Relaxed structures: P63/mmc Zr(10-10) on I4/mcm CsN3(101)

4 cells of Zr(10-10) on 2 of CsN3(101), with [1-210] along [010]; the film is strained by +0.4% and +0.1% in the plane and +0.0% along its normal. The learned potential PET-MAD placed the film on the substrate, for up to three pairs of terminations. DFT then relaxed up to 6 Å on each side of the interface, with the rest of the substrate held and the rest of the film rigid, and the same atoms of each slab alone.

The interface (16 Cs, 48 N and 40 Zr atoms), relaxed in r2SCAN+rVV10:
104
Lattice="3.4687 5.4929 0 -8.6983 5.4929 0 0 0 48" pbc="T T F"
N -4.204 3.272 7.107
N -1.84 8.67 7.474
N -2.954 8.546 7.856
Cs -2.371 5.487 8.222
Cs -4.895 10.768 8.346
N -5.398 6.257 9.144
N 0.822 6.142 9.185
N -2.659 1.697 9.715
N -5.415 7.288 9.7
N -2.664 2.742 10.259
N -5.44 8.323 10.269
Cs -5.743 3.651 10.93
Cs 0.282 3.692 11.054
N -7.985 6.021 11.454
N -1.882 6.017 11.474
N -2.711 5.553 12.166
N 3.364 5.552 12.156
N -3.535 5.084 12.862
N 2.548 5.084 12.862
Cs -3.068 1.938 13.473
Cs -5.683 7.431 13.473
N -0.026 2.868 14.083
N -2.641 8.361 14.083
N -6.11 3.858 14.732
N -0.026 3.858 14.732
N -6.11 4.848 15.381
N -0.026 4.848 15.381
Cs -0.453 0.286 15.991
Cs -3.068 5.779 15.991
N -2.601 2.633 16.602
N -5.216 8.126 16.602
N -3.495 2.207 17.251
N -6.11 7.7 17.251
N -7.004 7.275 17.9
N -0.92 7.275 17.9
Cs -6.537 4.128 18.51
Cs -0.453 4.128 18.51
N -3.495 5.059 19.12
N 2.588 5.059 19.12
N -0.88 0.556 19.769
N -3.495 6.049 19.769
N -0.88 1.546 20.418
N -3.495 7.039 20.418
Cs -3.922 2.477 21.029
Cs -6.537 7.97 21.029
N 0.07 4.831 21.719
N -5.985 4.858 21.729
N -6.926 4.419 22.287
N -0.88 4.4 22.268
N -1.825 3.972 22.828
N -4.392 9.475 22.856
Cs -3.831 6.353 23.625
Cs -1.216 0.804 23.694
N -0.942 7.301 24.045
N -6.995 7.589 24.171
N -0.554 7.916 24.97
N -6.515 8.231 25.04
Cs -0.584 4.333 25.834
Cs -6.649 4.739 25.813
N -3.608 3.04 25.887
N -6.08 8.889 25.917
N -2.639 8.077 27.856
Zr -4.037 3.107 28.151
N -4.03 7.901 28.214
Zr -6.029 9.14 28.233
Zr -2.658 6.135 28.788
Zr 0.195 0.773 28.893
N -4.522 4.812 29.254
Zr -3.145 9.35 29.646
Zr -0.885 3.358 29.737
Zr -5.367 6.735 29.73
Zr 0.666 6.136 29.761
Zr -3.571 4.392 31.238
Zr 2.713 4.414 31.414
Zr -1.68 7.274 31.564
Zr 0.987 1.78 31.657
Zr -2.014 1.812 32.447
Zr -0.372 4.602 32.465
Zr -6.426 4.567 32.617
Zr -4.631 7.247 32.566
Zr 0.131 0.418 34.361
Zr -4.218 3.164 34.361
Zr 1.866 3.164 34.361
Zr -2.483 5.91 34.361
Zr -1.176 3.164 35.296
Zr -5.525 5.91 35.296
Zr 0.558 5.91 35.296
Zr -3.791 8.657 35.296
Zr 1.003 1.796 37.163
Zr -3.347 4.543 37.163
Zr 2.737 4.543 37.163
Zr -1.612 7.289 37.163
Zr -2.042 1.799 38.047
Zr -6.391 4.545 38.047
Zr -0.307 4.545 38.047
Zr -4.657 7.291 38.047
Zr 0.129 0.42 39.866
Zr -4.22 3.166 39.866
Zr 1.864 3.166 39.866
Zr -2.485 5.912 39.866
Zr -1.186 3.171 40.711
Zr -5.535 5.918 40.711
Zr 0.549 5.918 40.711
Zr -3.8 8.664 40.711

The slab of I4/mcm CsN3(101) alone (16 Cs and 48 N atoms), relaxed in r2SCAN+rVV10:
64
Lattice="3.4687 5.4929 0 -8.6983 5.4929 0 0 0 33.6" pbc="T T F"
N -4.204 3.272 6.666
N -1.84 8.67 7.033
N -2.954 8.546 7.415
Cs -2.371 5.487 7.781
Cs -4.895 10.768 7.905
N 0.822 6.142 8.744
N -5.398 6.257 8.703
N -2.659 1.697 9.274
N -5.415 7.288 9.26
N -2.664 2.742 9.818
N -5.44 8.323 9.828
Cs -5.743 3.651 10.49
Cs 0.282 3.692 10.614
N -7.985 6.021 11.014
N -1.882 6.017 11.034
N -2.711 5.553 11.725
N 3.364 5.552 11.716
N -3.535 5.084 12.422
N 2.548 5.084 12.422
Cs -3.068 1.938 13.032
Cs -5.683 7.431 13.032
N -0.026 2.868 13.642
N -2.641 8.361 13.642
N -6.11 3.858 14.291
N -0.026 3.858 14.291
N -6.11 4.848 14.94
N -0.026 4.848 14.94
Cs -0.453 0.286 15.551
Cs -3.068 5.779 15.551
N -2.601 2.633 16.161
N -5.216 8.126 16.161
N -3.495 2.207 16.81
N -6.11 7.7 16.81
N -7.004 7.275 17.459
N -0.92 7.275 17.459
Cs -6.537 4.128 18.069
Cs -0.453 4.128 18.069
N -3.495 5.059 18.68
N 2.588 5.059 18.68
N -0.88 0.556 19.329
N -3.495 6.049 19.329
N -0.88 1.546 19.978
N -3.495 7.039 19.978
Cs -3.922 2.477 20.588
Cs -6.537 7.97 20.588
N -6.098 4.819 21.188
N -0.021 4.806 21.176
N -0.84 4.344 21.885
N -3.463 9.848 21.881
N -1.661 3.881 22.592
N -4.297 9.387 22.573
Cs 2.239 6.21 23.007
Cs -3.905 6.261 23.141
N -0.748 7.07 23.744
N -6.993 7.179 23.774
N 1.702 2.729 24.328
N -0.766 8.105 24.315
N -4.248 3.641 24.88
N 1.694 3.77 24.875
Cs -1.289 4.624 25.679
Cs -3.771 9.896 25.793
N -3.218 6.856 26.196
N -4.339 6.727 26.567
N -5.45 6.63 26.921

The strained slab of P63/mmc Zr(10-10) alone (40 Zr atoms), relaxed in r2SCAN+rVV10:
40
Lattice="3.4687 5.4929 0 -8.6983 5.4929 0 0 0 25.6" pbc="T T F"
Zr 0.146 0.278 6.888
Zr -4.164 3.084 6.881
Zr 1.913 3.096 6.892
Zr -2.485 5.766 6.9
Zr -1.127 3.053 7.75
Zr -5.502 5.807 7.749
Zr 0.585 5.813 7.75
Zr -3.749 8.544 7.75
Zr 1.029 1.671 9.577
Zr -3.321 4.417 9.586
Zr 2.76 4.416 9.587
Zr -1.584 7.171 9.572
Zr -2.009 1.675 10.506
Zr -6.362 4.42 10.507
Zr -0.277 4.423 10.507
Zr -4.624 7.165 10.507
Zr 0.162 0.297 12.363
Zr -4.187 3.044 12.363
Zr 1.896 3.044 12.363
Zr -2.453 5.79 12.363
Zr -1.145 3.044 13.297
Zr -5.495 5.79 13.297
Zr 0.589 5.79 13.297
Zr -3.76 8.537 13.297
Zr 1.033 1.676 15.165
Zr -3.316 4.423 15.165
Zr 2.768 4.423 15.165
Zr -1.582 7.169 15.165
Zr -2.011 1.679 16.048
Zr -6.36 4.425 16.048
Zr -0.277 4.425 16.048
Zr -4.626 7.171 16.048
Zr 0.16 0.299 17.868
Zr -4.189 3.046 17.868
Zr 1.894 3.046 17.868
Zr -2.455 5.792 17.868
Zr -1.155 3.051 18.712
Zr -5.504 5.798 18.712
Zr 0.58 5.798 18.712
Zr -3.77 8.544 18.712

The slab of I4/mcm CsN3(101) alone (16 Cs and 48 N atoms), relaxed in r2SCAN+rVV10:
64
Lattice="3.4687 5.4929 0 -8.6983 5.4929 0 0 0 33.6" pbc="T T F"
Cs -1.987 1.709 6.581
N 0.869 4.242 6.894
N -4.175 3.467 7.479
N 0.476 3.574 7.773
N -1.69 8.722 8.076
N 0.056 2.891 8.639
N -2.674 8.479 8.67
Cs -2.334 5.384 9.18
Cs -4.849 10.647 9.203
N 0.809 6.285 9.592
N -5.344 6.15 9.922
N -2.662 1.728 10.308
N -5.327 7.166 10.507
N -2.665 2.659 11.024
N -5.309 8.185 11.1
Cs 0.379 3.62 11.723
Cs -2.234 9.085 11.778
N -7.831 5.935 12.348
N -1.747 5.935 12.348
N -0.027 0.017 12.997
N -2.641 5.51 12.997
N -3.535 5.084 13.646
N 2.548 5.084 13.646
Cs -3.068 1.938 14.256
Cs -5.683 7.431 14.256
N -0.026 2.868 14.866
N -2.641 8.361 14.866
N -6.11 3.858 15.515
N -0.026 3.858 15.515
N -6.11 4.848 16.164
N -0.026 4.848 16.164
Cs -0.453 0.286 16.775
Cs -3.068 5.779 16.775
N -2.601 2.633 17.385
N -5.216 8.126 17.385
N -3.495 2.207 18.034
N -6.11 7.7 18.034
N -7.004 7.275 18.683
N -0.92 7.275 18.683
Cs -6.537 4.128 19.293
Cs -0.453 4.128 19.293
N -3.495 5.059 19.904
N 2.588 5.059 19.904
N -0.88 0.556 20.552
N -3.495 6.049 20.552
N -0.882 1.536 21.206
N -3.487 7.032 21.2
Cs -6.551 7.963 21.775
Cs -3.873 2.479 21.858
N -5.979 4.829 22.401
N -0.011 4.807 22.518
N -6.913 4.383 22.971
N -0.848 4.389 23.233
N -4.374 9.431 23.533
N -1.688 3.971 23.949
Cs -3.924 6.346 24.253
Cs -1.128 0.756 24.411
N -6.84 7.211 24.866
N -0.965 7.338 24.963
N 1.648 2.717 25.452
N -0.318 7.718 25.874
N 1.429 3.712 26.04
N -3.134 2.553 26.797
Cs -1.113 4.832 26.966
